Relaxed crystal structures

Ag2CdSnSe2S2 (C2), relaxed in r2SCAN:
{"group": "C2", "cell": {"a": 13.498, "b": 5.852, "c": 5.873, "beta": 115.4}, "sites": [["Ag", "4c", 0.2502, 0, 0.2846], ["Cd", "2a", 0, 0.5011, 0], ["Sn", "2b", 0, 0.0101, 0.5], ["Se", "4c", 0.1281, 0.7643, 0.8674], ["S", "4c", 0.117, 0.2449, 0.3748]]}

Cu2CdSnSeS3 (Cm), relaxed in r2SCAN:
{"group": "Cm", "cell": {"a": 7.983, "b": 7.986, "c": 6.79, "beta": 125.66}, "sites": [["Cu", "4b", 0, 0.2354, 0], ["Cd", "2a", 0.4931, 0, 0.4782], ["Sn", "2a", 0.9869, 0, 0.4844], ["Se", "2a", 0.3792, 0, 0.773], ["S", "2a", 0.8859, 0, 0.7622], ["S", "4b", 0.3524, 0.2596, 0.2079]]}

Cu2Al2SeS3 (C2), relaxed in r2SCAN:
{"group": "C2", "cell": {"a": 11.871, "b": 5.365, "c": 5.369, "beta": 116.57}, "sites": [["Cu", "4c", 0.1321, 0, 0.8676], ["Al", "4c", 0.1274, 0.5205, 0.3839], ["Se", "2a", 0, 0.2625, 0], ["S", "2b", 0, 0.7578, 0.5], ["S", "4c", 0.2501, 0.2652, 0.7413]]}

Zn3SeS2 (Cc), relaxed in r2SCAN:
{"group": "Cc", "cell": {"a": 6.712, "b": 11.63, "c": 6.71, "beta": 109.46}, "sites": [["Zn", "4a", 0, 0.0828, 0], ["Zn", "4a", 0.0152, 0.2437, 0.5009], ["Zn", "4a", 0.0183, 0.4102, 0.0132], ["Se", "4a", 0.386, 0.0848, 0.1288], ["S", "4a", 0.3857, 0.2524, 0.6301], ["S", "4a", 0.3865, 0.417, 0.1297]]}

Cu3TaSe2S2 (Cmm2), relaxed in r2SCAN:
{"group": "Cmm2", "cell": {"a": 7.772, "b": 8.015, "c": 5.574}, "sites": [["Cu", "2a", 0, 0, 0], ["Cu", "4c", 0.25, 0.25, 0.4826], ["Ta", "2a", 0, 0, 0.4961], ["Se", "4d", 0.258, 0, 0.7446], ["S", "4e", 0, 0.2335, 0.2534]]}

Ag2CdSnSe2S2 (C2), relaxed in r2SCAN:
{"group": "C2", "cell": {"a": 8.542, "b": 11.655, "c": 5.937, "beta": 134.75}, "sites": [["Ag", "2a", 0, 0, 0], ["Ag", "2b", 0, 0.7839, 0.5], ["Cd", "2b", 0, 0.2672, 0.5], ["Sn", "2a", 0, 0.5148, 0], ["Se", "4c", 0.2592, 0.1368, 0.0123], ["S", "4c", 0.7302, 0.8927, 0.4692]]}
